Relaxed structures: amorphous Si80B20 oxynitride with 34% N

A learned potential made each cell by melting and quenching, and DFT then relaxed it at 0 K.

A cell of the glass, with its volume free (B7N21O41Si31), relaxed in r2SCAN+rVV10:
100
Lattice="11.0786 0 0 0 11.0786 0 0 0 11.0786" pbc="T T T"
N 10.093 1.123 0.091
Si 7.457 1.561 0.463
N 4.105 8.536 0.459
N 1.265 8.999 0.542
O 9.437 5.277 0.6
Si 4.461 1.335 0.706
N 6.755 7.515 0.698
N 5.902 2.187 0.854
O 8.211 2.977 0.925
O 4.887 10.895 0.948
Si 0.228 1.524 1.005
O 7.768 0.091 1.079
Si 1.016 7.406 1.119
B 0.576 10.079 1.213
N 1.297 0.293 1.327
B 5.991 3.249 1.732
B 10.099 5.738 1.68
N 10.526 7.13 1.715
Si 4.501 9.556 1.829
O 3.431 1.78 1.886
O 0.603 2.771 1.911
N 10.392 9.927 1.916
Si 8.711 10.416 2.164
Si 6.906 7.946 2.265
O 2.127 4.757 2.36
O 2.031 7.319 2.4
Si 2.506 0.582 2.48
N 6.022 4.147 2.614
O 10.511 4.913 2.706
O 4.391 6.254 2.713
Si 9.991 8.419 2.689
N 8.339 8.813 2.685
O 5.692 8.988 2.741
Si 0.779 4.044 2.894
N 3.327 10.204 2.943
Si 2.839 6.076 2.999
O 8.418 0.326 3.424
Si 5.729 5.557 3.371
O 6.883 6.681 3.352
O 2.065 0.896 4.031
O 10.786 8.442 4.158
O 10.318 1.824 4.261
Si 8.723 1.417 4.509
O 7.886 2.849 4.608
N 1.073 3.787 4.601
Si 2.914 10.644 4.583
N 2.686 5.832 4.705
O 5.298 5.26 4.963
B 2.015 4.669 5.199
Si 0.178 9.466 5.313
O 1.798 9.656 5.283
Si 0.003 2.676 5.411
O 4.141 0.045 5.53
Si 4.007 5.686 5.817
N 8.426 1.137 6.18
Si 8.237 2.893 6.245
N 9.845 3.595 6.264
N 10.291 10.142 6.35
O 0.803 1.722 6.474
O 2.755 4.448 6.501
O 5.331 2.248 6.79
Si 4.68 0.75 6.907
O 6.187 8.41 6.98
O 0.59 5.725 7.157
N 4.568 6.489 7.18
Si 9.201 11.063 7.211
B 5.924 7.118 7.285
N 7.218 3.692 7.382
B 5.815 3.321 7.517
Si 10.454 4.614 7.475
O 5.681 10.863 7.686
O 3.364 0.948 7.803
Si 1.733 4.749 7.887
O 6.894 6.366 7.886
O 8.109 10.102 8.013
Si 0.426 1.88 8.069
Si 6.568 9.571 8.102
O 9.248 5.418 8.151
N 9.994 1.105 8.332
N 0.565 3.595 8.268
O 5.003 4.109 8.344
Si 7.683 5.054 8.381
Si 4.396 5.618 8.703
N 2.716 5.412 9.065
O 1.382 1.307 9.245
Si 2.879 0.742 9.31
O 2.486 7.77 9.547
O 6.051 8.937 9.502
O 2.869 10.291 9.748
Si 9.356 1.657 9.787
O 9.515 3.309 9.809
O 7.728 1.4 9.94
B 2.178 6.499 9.917
O 5.01 6.503 9.884
O 7.458 4.769 9.973
O 3.786 1.592 10.342
Si 2.721 8.973 10.642
Si 5.58 7.859 10.712
Si 8.633 4.123 10.911
O 1.42 6.285 11.048

A cell of the glass, with its volume free (B8N20O40Si29), relaxed in r2SCAN+rVV10:
97
Lattice="10.9272 0 0 0 10.9272 0 0 0 10.9272" pbc="T T T"
B 8.146 1.215 0.027
B 0.746 5.888 0.066
O 8.76 8.745 0.081
O 0.154 2.818 0.349
B 6.855 3.354 0.278
O 4.083 5.093 0.43
Si 4.097 3.484 0.607
N 5.019 10.171 0.707
Si 1.895 8.322 0.896
O 7.378 0.705 1.056
O 7.008 4.437 1.079
Si 4.287 6.535 1.121
N 1.228 5.149 1.18
Si 6.439 10.353 1.369
Si 0.382 3.749 1.652
Si 8.518 8.344 1.714
N 2.881 7.209 1.827
N 8.443 6.615 2.135
O 1.181 9.165 2.068
O 3.993 3.159 2.199
Si 7.066 5.538 2.249
N 5.56 6.408 2.292
O 9.999 4.359 2.434
N 7.222 9.296 2.43
Si 1.806 6.059 2.529
O 9.704 8.887 2.619
O 1.339 2.923 2.658
Si 9.797 5.879 3.073
N 0.339 6.786 3.112
Si 0.224 8.531 3.233
Si 2.788 3.386 3.325
B 5.613 7.21 3.406
O 2.623 5.036 3.485
O 7.103 4.732 3.666
Si 6.824 9.288 4.176
O 5.811 10.577 4.393
N 5.957 7.874 4.453
O 9.279 5.658 4.619
N 2.972 2.54 4.722
N 0.395 9.134 4.745
Si 7.89 4.951 5.071
O 8.096 9.493 5.242
B 1.024 10.099 5.303
Si 1.828 1.79 5.529
Si 5.459 0.318 5.849
O 6.09 1.831 5.791
O 8.15 3.525 5.817
N 1.688 0.175 5.926
O 7.085 5.937 6.104
O 0.607 2.554 6.265
N 4.752 4.635 6.336
O 4.009 0.493 6.472
O 8.475 0.932 6.483
Si 7.464 2.232 6.53
O 3.078 9.227 6.594
Si 8.065 10.266 6.704
Si 5.597 5.969 6.799
B 2.867 10.613 6.873
O 4.642 7.222 6.98
N 6.378 10.33 7.018
B 4.464 3.728 7.198
O 10.837 4.713 7.479
Si 0.184 3.129 7.696
Si 3.622 8.235 7.727
O 8.862 9.662 8.042
N 7.045 2.699 8.18
O 4.315 2.919 8.205
O 2.52 10.922 8.268
O 9.732 2.554 8.355
O 10.488 7.134 8.426
O 2.292 7.5 8.386
O 6.219 5.88 8.455
Si 5.769 10.197 8.583
B 7.396 5.487 8.668
Si 10.225 5.576 8.69
O 1.311 2.845 8.797
N 8.586 4.95 8.935
N 4.534 9.118 8.877
O 5.359 0.739 9.144
Si 5.588 2.3 9.082
Si 8.429 3.129 9.091
Si 0.873 7.849 9.138
O 0.509 9.432 9.133
O 6.922 9.669 9.61
Si 1.782 10.386 9.581
Si 8.521 9.773 9.685
O 0.018 5.162 10.059
O 8.9 0.375 10.159
Si 1.385 2.302 10.33
O 1.208 0.717 10.392
Si 4.305 9.106 10.595
N 8.06 2.638 10.683
N 5.559 2.987 10.681
N 2.617 9.358 10.696
O 2.851 2.773 10.808
N 0.941 7.291 10.775
O 4.732 7.544 10.891

A cell of the glass, with its volume free (B8N22O41Si31), relaxed in r2SCAN+rVV10:
102
Lattice="11.2654 0 0 0 11.2654 0 0 0 11.2654" pbc="T T T"
Si 8.993 1.951 0.155
O 5.881 10.508 0.29
O 3.159 3.539 0.378
Si 6.809 9.157 0.439
Si 10.367 4.721 0.747
O 4.39 5.801 0.794
N 5.108 1.826 0.899
O 1.887 10.945 0.904
N 0.723 4.591 1.079
Si 5.466 0.233 1.499
O 9.226 1.631 1.744
Si 3.903 2.758 1.675
O 6.725 5.271 1.721
O 9.374 4.876 2.027
N 6.906 8.781 2.088
Si 2.654 0.2 2.218
Si 5.179 5.393 2.158
O 4.148 10.886 2.205
O 2.773 1.838 2.323
O 4.477 3.981 2.6
O 6.588 0.167 2.681
Si 7.998 5.2 2.768
Si 7.425 10.095 3.134
O 8.932 10.686 3.212
Si 9.412 0.992 3.251
Si 6.71 7.732 3.424
N 5.169 6.61 3.501
O 7.917 6.648 3.525
O 1.967 10.985 3.555
O 10.969 0.994 3.746
O 7.598 4.074 3.797
O 8.621 1.805 4.383
N 6.964 9.068 4.469
Si 0.845 0.232 4.594
B 4.326 6.4 4.566
Si 7.737 3.018 5.018
O 0.301 10.074 5.167
N 6.304 2.616 5.646
N 3.525 6.06 5.588
B 6.488 9.749 5.63
O 1.589 1.168 5.732
N 3.721 3.019 5.727
O 1.139 7.476 5.869
O 8.778 3.85 6.077
Si 1.14 9.111 6.147
O 5.264 9.382 6.104
O 2.708 9.543 6.093
O 7.195 10.835 6.066
B 5.238 3.18 6.21
Si 2.938 1.715 6.496
Si 3.528 4.486 6.568
Si 2.221 6.602 6.714
Si 4.033 10.049 6.894
N 3.963 0.449 7.109
O 9.589 0.333 7.342
N 5.04 4.288 7.297
N 2.103 5.014 7.388
Si 7.915 11.056 7.505
Si 8.819 4.109 7.639
O 0.488 9.363 7.573
B 9.089 1.463 7.888
O 7.735 1.413 8.001
O 2.629 7.506 7.974
O 2.802 2.252 8.114
O 9.746 2.682 8.227
O 7.428 4.172 8.397
O 4.116 9.504 8.421
N 9.901 5.037 8.545
N 7.621 9.884 8.56
Si 3.858 1.107 8.72
Si 5.94 4.726 8.666
B 1.928 4.661 8.818
N 6.007 6.38 9.12
O 11.208 7.319 9.112
Si 0.298 8.9 9.1
Si 3.117 8.485 9.166
O 5.285 1.499 9.378
Si 10.524 3.663 9.426
N 8.516 7.468 9.383
N 0.928 3.805 9.5
Si 9.869 6.471 9.502
B 7.156 7.165 9.697
Si 8.648 9.244 9.653
N 10.293 9.789 9.745
N 2.722 5.184 9.934
N 1.785 9.264 9.903
O 3.121 0.367 9.957
B 5.287 7.302 10.043
O 0.505 0.411 10.138
B 10.496 11.146 10.137
N 5.416 3.962 10.184
O 3.995 7.66 10.216
O 9.465 0.712 10.48
Si 1.847 10.86 10.553
Si 5.864 2.337 10.654
N 6.381 7.869 10.725
Si 4.083 4.776 10.818
O 7.428 2.143 10.997
N 9.858 3.36 10.968
Si 1.62 4.278 11.044
O 10.028 5.998 11.043
O 8.294 9.529 11.237

A cell of the glass, with its volume free (B7N21O41Si31), relaxed in r2SCAN+rVV10:
100
Lattice="11.0043 0 0 0 11.0043 0 0 0 11.0043" pbc="T T T"
Si 2.855 6.838 0.045
Si 9.695 8.029 0.341
N 7.98 8.175 0.256
Si 1.296 1.178 0.45
B 5.023 5.54 0.439
O 8.114 0.711 0.546
N 10.659 1.52 0.869
O 10.22 6.653 0.967
Si 9.827 5.09 1.071
O 10.266 9.215 1.284
Si 5.401 10.681 1.305
O 8.259 4.991 1.377
O 5.783 9.122 1.429
O 6.821 2.901 1.479
N 5.558 5.143 1.517
O 2.443 6.708 1.621
Si 7.524 1.52 1.837
Si 7.24 8.497 1.786
O 3.941 10.937 1.854
O 1.766 1.007 1.999
Si 6.925 4.391 2.109
O 6.298 0.582 2.273
O 10.588 4.561 2.391
Si 10.378 1.488 2.59
O 6.887 7.191 2.732
O 8.803 1.902 2.766
N 8.083 9.564 2.834
Si 9.753 9.625 2.776
Si 2.676 10.986 2.806
Si 2.741 7.725 2.851
O 4.269 7.505 3.171
N 2.369 9.336 3.213
O 10.525 10.977 3.181
N 0.31 2.451 3.683
O 7.073 4.293 3.755
Si 5.764 7.617 3.836
O 10.328 8.469 3.755
Si 10.763 4.06 3.92
O 1.599 7.145 4.058
B 7.283 10.002 4.095
O 6.136 9.135 4.287
N 2.49 0.458 4.483
O 1.021 4.874 4.587
N 7.587 0.082 4.842
Si 1.186 1.617 4.908
O 9.443 4.27 4.88
B 1.783 5.91 4.877
Si 0.366 8.133 4.872
Si 2.551 9.747 4.929
N 5.427 6.611 5.145
Si 7.816 3.954 5.188
O 7.694 2.439 5.74
O 3.597 8.693 5.708
N 1.099 9.394 5.728
O 2.757 6.082 5.788
O 10.775 6.952 5.751
B 7.739 0.983 5.851
N 10.956 0.995 5.993
Si 4.03 7.119 6.038
O 1.7 2.722 6.067
B 5.937 5.987 6.322
N 7.089 5.115 6.469
Si 0.455 10.593 6.801
B 10.322 6.719 7.011
O 8.002 0.488 7.201
Si 0.715 2.052 7.21
O 9.012 6.816 7.284
N 4.898 6.511 7.403
O 10.378 9.655 7.527
N 1.448 0.609 7.876
Si 7.953 5.703 7.866
O 0.272 6.416 7.949
B 7.312 10.599 7.94
O 5.939 10.78 8.114
O 0.026 3.101 8.23
O 8.872 4.533 8.453
N 7.952 9.466 8.71
O 1.75 8.523 8.761
Si 9.631 9.602 8.943
N 7.019 6.555 9.049
Si 5.292 6.844 9.028
O 3.512 10.395 9.126
Si 0.658 7.359 9.185
Si 9.879 3.62 9.294
Si 2.181 0.762 9.375
Si 5.16 10.153 9.373
N 5.523 8.5 9.524
Si 7.239 8.206 9.666
O 9.049 2.335 9.767
N 10.282 8.203 9.759
O 9.922 10.937 9.776
Si 2.367 9.427 9.972
O 1.519 6.454 10.223
N 2.127 2.117 10.307
N 4.307 6.123 10.389
N 1.498 10.658 10.583
O 5.453 0.002 10.717
Si 9.442 1.119 10.742
O 10.312 4.415 10.659
O 3.113 8.454 10.992

A cell of the glass, with its volume free (B8N20O40Si29), relaxed in r2SCAN+rVV10:
97
Lattice="10.5952 0 0 0 10.5952 0 0 0 10.5952" pbc="T T T"
N 5.018 3.69 0.004
O 8.678 9.755 0.113
Si 3.152 0.353 0.418
Si 1.891 8.39 0.552
Si 5.455 2.147 0.692
O 0.278 8.38 0.692
B 5.518 4.709 0.918
Si 10.529 3.473 1.025
O 2.595 7.077 1.123
O 6.883 4.634 1.182
N 3.981 1.542 1.268
O 10.532 5.084 1.279
Si 9.72 9.408 1.268
N 2.455 9.757 1.444
N 9.05 2.721 1.614
O 4.693 5.543 1.613
N 10.517 0.181 1.871
N 6.409 2.172 2.124
Si 7.58 3.449 2.072
Si 3.341 6.192 2.248
N 0.817 2.722 2.287
B 0.673 5.691 2.272
O 9.238 8.496 2.542
Si 10.075 1.664 2.604
N 2.022 5.175 2.648
B 3.962 1.865 2.679
Si 1.346 10.172 2.709
O 0.059 6.64 3.008
B 10.396 7.958 3.121
O 6.963 10.082 3.22
Si 1.775 3.645 3.342
Si 6.274 0.996 3.436
O 3.856 7.207 3.4
N 3.25 2.806 3.545
O 7.701 4.146 3.532
N 4.586 0.867 3.633
N 0.805 8.848 3.696
N 1.793 0.621 4.007
N 9.89 1.23 4.291
Si 3.253 1.386 4.547
Si 7.169 8.964 4.468
O 7.975 7.491 4.635
N 7.184 1.748 4.727
O 0.869 3.892 4.738
B 0.543 0.723 4.822
Si 4.201 7.852 4.832
O 5.61 8.665 4.829
Si 7.495 3.431 4.955
Si 8.523 0.861 5.335
O 9.623 5.816 5.351
O 2.941 8.765 5.374
Si 1.311 9.069 5.352
O 8.092 9.877 5.434
B 8.776 6.867 5.558
O 8.916 3.485 5.744
O 6.352 4.243 5.76
Si 10.287 4.359 5.766
O 4.447 6.612 5.849
N 0.67 10.567 6.029
O 3.34 1.659 6.11
O 0.434 8.081 6.278
O 9.006 1.145 6.855
O 8.797 7.367 6.901
O 0.33 4.192 7.268
Si 6.22 4.603 7.331
B 10.101 8.145 7.335
Si 10.258 0.254 7.412
O 2.374 6.535 7.415
Si 3.993 6.535 7.394
Si 3.749 1.109 7.557
O 5.283 0.596 7.698
O 7.322 5.678 7.713
O 2.874 10.331 7.783
N 4.676 5.103 8.002
O 4.399 7.996 8.069
N 9.676 9.39 8.078
O 6.178 3.221 8.193
O 10.485 7.1 8.317
O 0.437 1.213 8.442
Si 8.645 6.359 8.382
O 3.644 2.419 8.567
Si 1.458 6.843 8.704
Si 3.421 9.114 8.754
Si 4.733 3.617 8.924
Si 0.172 4.363 8.896
O 6.944 9.686 8.854
O 9.291 5.028 9.083
Si 5.731 0.073 9.185
Si 8.405 9.115 9.231
O 1.326 5.413 9.449
O 8.209 7.509 9.425
N 2.133 8.24 9.457
B 0.914 1.739 9.597
N 4.254 10.07 9.935
N 0.367 3.051 9.998
O 6.198 1.258 10.166
O 1.876 1.047 10.266

A cell of the glass, with its volume free (B8N22O41Si31), relaxed in r2SCAN+rVV10:
102
Lattice="11.1449 0 0 0 11.1449 0 0 0 11.1449" pbc="T T T"
N 8.215 3.912 0.231
Si 3.788 0.64 0.296
O 0.947 10.532 0.46
Si 6.907 8.68 0.735
N 3.621 6.081 0.793
O 4.42 1.922 1.032
Si 3.26 7.762 1.018
O 10.451 8.725 1.281
O 1.742 8.099 1.403
Si 0.756 9.369 1.551
O 3.121 10.935 1.572
O 7.064 2.196 1.731
O 9.718 2.266 1.724
Si 8.382 3.138 1.7
O 6.145 9.803 1.681
O 7.902 8.053 1.784
Si 5.518 2.386 2.12
Si 3.643 4.911 2.135
O 4.197 8.267 2.224
O 9.574 6.402 2.349
Si 9.419 8.033 2.273
O 2.388 3.886 2.373
N 5.062 3.954 2.449
B 10.494 1.525 2.539
O 0.689 1.827 2.541
O 6.726 6.007 2.742
Si 5.23 9.286 2.896
O 8.461 4.123 3.022
Si 8.294 5.735 3.143
Si 2.462 10.91 3.088
O 9.95 0.5 3.244
N 0.934 10.058 3.172
O 5.494 1.428 3.439
Si 1.781 2.699 3.355
O 4.074 5.872 3.43
Si 5.561 5.18 3.527
N 9.296 8.974 3.69
N 2.763 1.32 3.853
N 4.048 10.253 3.91
Si 10.404 10.286 4.029
Si 4.332 0.852 4.35
N 6.074 8.713 4.293
O 1.059 3.473 4.572
N 8.355 6.596 4.642
Si 7.869 8.299 4.627
B 0.875 4.769 5.008
O 6.032 4.759 4.991
O 10.721 5.18 5.228
O 1.962 5.567 5.163
Si 4.563 9.002 5.227
O 3.536 7.777 5.311
O 10.226 10.506 5.63
Si 9.38 5.859 5.824
O 4.829 1.041 5.877
N 7.813 0.573 6.2
Si 2.664 6.663 6.168
N 8.053 8.87 6.165
Si 6.739 4.431 6.411
O 8.362 4.73 6.415
Si 8.771 10.436 6.512
O 4.433 9.854 6.551
Si 6.456 1.28 6.71
O 6.483 2.889 6.714
O 3.794 5.839 6.995
N 9.942 7.024 7.009
B 0.166 7.221 7.073
N 1.44 7.358 7.063
Si 4.15 0.09 7.409
Si 8.714 8.15 7.556
O 2.824 1.008 7.688
N 6.117 5.427 7.658
B 4.767 5.85 7.951
N 5.603 0.664 8.071
N 9.09 9.737 8.153
B 7.311 5.745 8.486
N 7.707 7.177 8.541
O 3.36 10.254 8.725
B 2.39 0.382 8.931
O 5.5 8.865 8.865
O 1.032 11.135 8.991
O 4.442 6.275 9.23
N 7.871 4.713 9.262
O 7.709 0.539 9.639
Si 6.748 8.094 9.578
Si 6.127 0.852 9.65
Si 8.646 10.37 9.673
Si 4.395 9.596 9.805
O 6.136 2.424 10.043
N 10.35 4.111 9.976
O 2.765 0.999 10.243
B 8.986 4.35 10.2
B 10.897 2.997 10.343
Si 0.3 0.238 10.395
Si 6.834 3.838 10.362
N 7.711 9.198 10.484
O 9.927 10.901 10.469
N 5.077 10.968 10.622
O 0.281 1.869 10.685
Si 4.923 6.119 10.782
O 3.568 8.627 10.806
O 5.577 4.668 10.909
N 6.062 7.411 11.023
